Relaxed structures: P-3m1 BaMg2P2(0001) on P63/mmc MoS2(0001)

7 cells of BaMg2P2(0001) on 13 of MoS2(0001), with [41-50] along [7-5-20]; the film is strained by −0.5% and −0.5% in the plane and +0.3% along its normal. The learned potential PET-MAD placed the film on the substrate, for up to three pairs of terminations. DFT then relaxed up to 6 Å on each side of the interface, with the rest of the substrate held and the rest of the film rigid, and the same atoms of each slab alone.

The interface (21 Ba, 42 Mg, 52 Mo, 42 P and 104 S atoms), relaxed in r2SCAN+rVV10:
261
Lattice="-3.1748 10.9977 0 -7.9369 -8.2483 0 0 0 60.48" pbc="T T F"
S -7.938 -4.581 7.708
S -4.763 -4.581 7.708
S -9.526 -1.832 7.708
S -6.351 -1.832 7.708
S -3.176 -1.832 7.708
S -7.938 0.918 7.708
S -4.763 0.918 7.708
S -1.589 0.918 7.708
S -9.526 3.667 7.708
S -6.351 3.667 7.708
S -3.176 3.667 7.708
S -4.763 6.417 7.708
S -3.176 9.166 7.708
Mo -7.939 -6.415 9.263
Mo -6.352 -3.666 9.263
Mo -7.939 -0.916 9.263
Mo -4.764 -0.916 9.263
Mo -1.59 -0.916 9.263
Mo -9.527 1.833 9.263
Mo -6.352 1.833 9.263
Mo -3.177 1.833 9.263
Mo -7.939 4.583 9.263
Mo -4.764 4.583 9.263
Mo -1.59 4.583 9.263
Mo -6.352 7.332 9.263
Mo -3.177 7.332 9.263
S -7.939 -4.581 10.819
S -4.764 -4.58 10.819
S -9.526 -1.831 10.819
S -6.352 -1.831 10.819
S -3.177 -1.831 10.819
S -7.939 0.918 10.819
S -4.764 0.918 10.819
S -1.589 0.918 10.819
S -9.526 3.668 10.819
S -6.352 3.668 10.819
S -3.177 3.668 10.819
S -4.764 6.417 10.819
S -3.177 9.167 10.819
S -7.937 -6.415 13.869
S -6.349 -3.666 13.869
S -7.937 -0.917 13.869
S -4.762 -0.917 13.869
S -1.587 -0.917 13.869
S -9.524 1.833 13.869
S -6.349 1.833 13.869
S -3.175 1.833 13.869
S -7.937 4.582 13.869
S -4.762 4.582 13.869
S -1.587 4.582 13.869
S -6.349 7.332 13.869
S -3.175 7.332 13.869
Mo -7.937 -4.582 15.425
Mo -4.762 -4.582 15.425
Mo -9.524 -1.833 15.425
Mo -6.35 -1.833 15.425
Mo -3.175 -1.833 15.425
Mo -7.937 0.916 15.425
Mo -4.762 0.916 15.425
Mo -1.587 0.916 15.425
Mo -9.524 3.666 15.425
Mo -6.35 3.666 15.425
Mo -3.175 3.666 15.425
Mo -4.762 6.415 15.425
Mo -3.175 9.165 15.425
S -7.937 -6.415 16.98
S -6.349 -3.666 16.98
S -7.937 -0.917 16.98
S -4.762 -0.917 16.98
S -1.587 -0.917 16.98
S -9.524 1.833 16.98
S -6.349 1.833 16.98
S -3.175 1.833 16.98
S -7.937 4.582 16.98
S -4.762 4.582 16.98
S -1.587 4.582 16.98
S -6.349 7.332 16.98
S -3.175 7.332 16.98
S -7.937 -4.582 20.07
S -4.762 -4.582 20.07
S -9.524 -1.833 20.07
S -6.35 -1.833 20.07
S -3.175 -1.833 20.07
S -7.937 0.916 20.07
S -4.762 0.916 20.07
S -1.587 0.916 20.07
S -9.524 3.666 20.07
S -6.35 3.666 20.07
S -3.175 3.666 20.07
S -4.762 6.415 20.07
S -3.175 9.165 20.07
Mo -7.937 -6.415 21.626
Mo -6.349 -3.666 21.626
Mo -7.937 -0.917 21.626
Mo -4.762 -0.917 21.626
Mo -1.587 -0.917 21.626
Mo -9.524 1.833 21.626
Mo -6.349 1.833 21.626
Mo -3.175 1.833 21.626
Mo -7.937 4.582 21.626
Mo -4.762 4.582 21.626
Mo -1.587 4.582 21.626
Mo -6.349 7.332 21.626
Mo -3.175 7.332 21.626
S -7.937 -4.582 23.181
S -4.762 -4.582 23.181
S -9.524 -1.833 23.181
S -6.35 -1.833 23.181
S -3.175 -1.833 23.181
S -7.937 0.916 23.181
S -4.762 0.916 23.181
S -1.587 0.916 23.181
S -9.524 3.666 23.181
S -6.35 3.666 23.181
S -3.175 3.666 23.181
S -4.762 6.415 23.181
S -3.175 9.165 23.181
S -7.945 -6.408 26.246
S -6.368 -3.642 26.242
S -1.571 -0.911 26.243
S -3.176 1.821 26.248
S -7.95 4.575 26.19
S -4.751 4.569 26.191
S -6.344 7.346 26.183
S -3.143 7.337 26.246
S -7.936 -0.914 26.302
S -4.774 -0.911 26.26
S -9.517 1.821 26.267
S -6.359 1.805 26.252
S -1.579 4.592 26.262
Mo -4.752 -4.583 27.734
Mo -6.351 3.676 27.745
Mo -4.769 6.408 27.737
Mo -7.931 -4.586 27.811
Mo -9.532 -1.842 27.843
Mo -6.335 -1.838 27.84
Mo -3.164 -1.84 27.775
Mo -7.938 0.928 27.849
Mo -4.757 0.922 27.817
Mo -1.585 0.917 27.808
Mo -9.522 3.678 27.784
Mo -3.184 3.663 27.784
Mo -3.18 9.163 27.814
S -7.922 4.602 29.307
S -4.78 4.591 29.308
S -6.345 7.313 29.298
S -7.928 -6.419 29.372
S -6.311 -3.7 29.361
S -7.934 -0.921 29.399
S -4.721 -0.919 29.378
S -1.598 -0.921 29.369
S -3.169 1.844 29.374
S -9.545 1.865 29.383
S -6.335 1.881 29.37
S -1.602 4.549 29.381
S -3.222 7.315 29.364
Mg -5.43 -4.51 32.008
Mg -7.894 -0.991 32.047
Mg -3.608 -0.606 31.995
Mg -10.368 2.524 31.999
Mg -6.084 2.895 32.008
Mg -1.767 3.349 31.995
Mg -4.227 6.878 32.009
P -1.543 0.839 32.647
P -7.677 -3.477 32.719
P -3.357 -3.087 32.666
P -10.15 0.059 32.727
P -5.853 0.436 32.724
P -8.347 3.98 32.673
P -4.037 4.372 32.67
Ba -7.445 -5.975 34.803
Ba -5.622 -2.046 34.824
Ba -8.117 1.498 34.827
Ba -3.804 1.884 34.803
Ba -6.305 5.421 34.803
Ba -2.002 5.812 34.825
Ba -4.494 9.356 34.804
P -5.398 -4.53 36.926
P -7.893 -0.995 36.926
P -3.584 -0.602 36.926
P -10.387 2.54 36.926
P -6.079 2.933 36.926
P -1.77 3.326 36.926
P -4.265 6.861 36.926
Mg -7.666 -3.482 37.687
Mg -3.357 -3.09 37.687
Mg -10.161 0.053 37.687
Mg -5.852 0.445 37.687
Mg -1.543 0.838 37.687
Mg -8.346 3.98 37.687
Mg -4.038 4.373 37.687
Mg -5.398 -4.53 39.551
Mg -7.893 -0.995 39.551
Mg -3.584 -0.602 39.551
Mg -10.387 2.54 39.551
Mg -6.079 2.933 39.551
Mg -1.77 3.326 39.551
Mg -4.265 6.861 39.551
P -7.666 -3.482 40.313
P -3.357 -3.09 40.313
P -10.161 0.053 40.313
P -5.852 0.445 40.313
P -1.543 0.838 40.313
P -8.346 3.98 40.313
P -4.038 4.373 40.313
Ba -7.439 -5.97 42.422
Ba -5.625 -2.042 42.422
Ba -8.12 1.493 42.422
Ba -3.811 1.886 42.422
Ba -6.306 5.421 42.422
Ba -1.997 5.813 42.422
Ba -4.491 9.348 42.422
P -5.398 -4.53 44.53
P -7.893 -0.995 44.53
P -3.584 -0.602 44.53
P -10.387 2.54 44.53
P -6.079 2.933 44.53
P -1.77 3.326 44.53
P -4.265 6.861 44.53
Mg -7.666 -3.482 45.292
Mg -3.357 -3.09 45.292
Mg -10.161 0.053 45.292
Mg -5.852 0.445 45.292
Mg -1.543 0.838 45.292
Mg -8.346 3.98 45.292
Mg -4.038 4.373 45.292
Mg -5.398 -4.53 47.156
Mg -7.893 -0.995 47.156
Mg -3.584 -0.602 47.156
Mg -10.387 2.54 47.156
Mg -6.079 2.933 47.156
Mg -1.77 3.326 47.156
Mg -4.265 6.861 47.156
P -7.666 -3.482 47.917
P -3.357 -3.09 47.917
P -10.161 0.053 47.917
P -5.852 0.445 47.917
P -1.543 0.838 47.917
P -8.346 3.98 47.917
P -4.038 4.373 47.917
Ba -7.441 -5.967 50.01
Ba -5.627 -2.039 50.01
Ba -8.121 1.496 50.01
Ba -3.813 1.889 50.01
Ba -6.307 5.424 50.01
Ba -1.999 5.816 50.01
Ba -4.493 9.351 50.01
P -5.4 -4.533 52.197
P -7.894 -0.998 52.197
P -3.586 -0.606 52.197
P -10.389 2.537 52.197
P -6.08 2.929 52.197
P -1.771 3.322 52.197
P -4.266 6.857 52.197
Mg -7.67 -3.487 52.76
Mg -3.361 -3.094 52.76
Mg -10.164 0.048 52.76
Mg -5.855 0.441 52.76
Mg -1.547 0.833 52.76
Mg -8.35 3.976 52.76
Mg -4.041 4.368 52.76

The strained slab of P-3m1 BaMg2P2(0001) alone (21 Ba, 42 Mg and 42 P atoms), relaxed in r2SCAN+rVV10:
105
Lattice="-3.1748 10.9977 0 -7.9369 -8.2483 0 0 0 34.56" pbc="T T F"
Mg -5.396 -4.531 6.928
Mg -7.89 -0.996 6.928
Mg -3.582 -0.604 6.928
Mg -10.385 2.539 6.928
Mg -6.076 2.931 6.928
Mg -1.768 3.324 6.928
Mg -4.262 6.859 6.928
P -7.664 -3.484 7.503
P -3.355 -3.091 7.503
P -10.158 0.051 7.503
P -5.849 0.444 7.503
P -1.541 0.837 7.503
P -8.344 3.979 7.503
P -4.035 4.372 7.502
Ba -7.436 -5.972 9.672
Ba -5.621 -2.044 9.673
Ba -8.116 1.491 9.673
Ba -3.807 1.884 9.674
Ba -6.302 5.419 9.672
Ba -1.993 5.811 9.673
Ba -4.487 9.346 9.673
P -5.394 -4.532 11.784
P -7.888 -0.997 11.784
P -3.579 -0.604 11.784
P -10.383 2.538 11.784
P -6.074 2.931 11.784
P -1.765 3.324 11.784
P -4.26 6.859 11.784
Mg -7.661 -3.485 12.545
Mg -3.353 -3.092 12.545
Mg -10.156 0.05 12.545
Mg -5.847 0.443 12.545
Mg -1.539 0.836 12.545
Mg -8.342 3.978 12.545
Mg -4.033 4.371 12.545
Mg -5.394 -4.532 14.409
Mg -7.888 -0.997 14.409
Mg -3.579 -0.604 14.409
Mg -10.383 2.538 14.409
Mg -6.074 2.931 14.409
Mg -1.765 3.324 14.409
Mg -4.26 6.859 14.409
P -7.661 -3.485 15.17
P -3.353 -3.092 15.17
P -10.156 0.05 15.17
P -5.847 0.443 15.17
P -1.539 0.836 15.17
P -8.342 3.978 15.17
P -4.033 4.371 15.17
Ba -7.435 -5.972 17.279
Ba -5.62 -2.044 17.279
Ba -8.115 1.491 17.279
Ba -3.806 1.883 17.279
Ba -6.301 5.418 17.279
Ba -1.992 5.811 17.279
Ba -4.487 9.346 17.279
P -5.394 -4.532 19.388
P -7.888 -0.997 19.388
P -3.579 -0.604 19.388
P -10.383 2.538 19.388
P -6.074 2.931 19.388
P -1.765 3.324 19.388
P -4.26 6.859 19.388
Mg -7.661 -3.485 20.15
Mg -3.353 -3.092 20.15
Mg -10.156 0.05 20.15
Mg -5.847 0.443 20.15
Mg -1.539 0.836 20.15
Mg -8.342 3.978 20.15
Mg -4.033 4.371 20.15
Mg -5.394 -4.532 22.013
Mg -7.888 -0.997 22.013
Mg -3.579 -0.604 22.013
Mg -10.383 2.538 22.013
Mg -6.074 2.931 22.013
Mg -1.765 3.324 22.013
Mg -4.26 6.859 22.013
P -7.661 -3.485 22.775
P -3.353 -3.092 22.775
P -10.156 0.05 22.775
P -5.847 0.443 22.775
P -1.539 0.836 22.775
P -8.342 3.978 22.775
P -4.033 4.371 22.775
Ba -7.436 -5.969 24.868
Ba -5.622 -2.041 24.868
Ba -8.117 1.494 24.868
Ba -3.808 1.886 24.868
Ba -6.303 5.421 24.868
Ba -1.994 5.814 24.868
Ba -4.488 9.349 24.868
P -5.395 -4.535 27.055
P -7.889 -1.001 27.055
P -3.581 -0.608 27.055
P -10.384 2.534 27.055
P -6.075 2.927 27.055
P -1.767 3.32 27.055
P -4.261 6.855 27.055
Mg -7.665 -3.489 27.618
Mg -3.356 -3.097 27.618
Mg -10.159 0.046 27.618
Mg -5.851 0.438 27.618
Mg -1.542 0.831 27.618
Mg -8.345 3.973 27.618
Mg -4.037 4.366 27.618
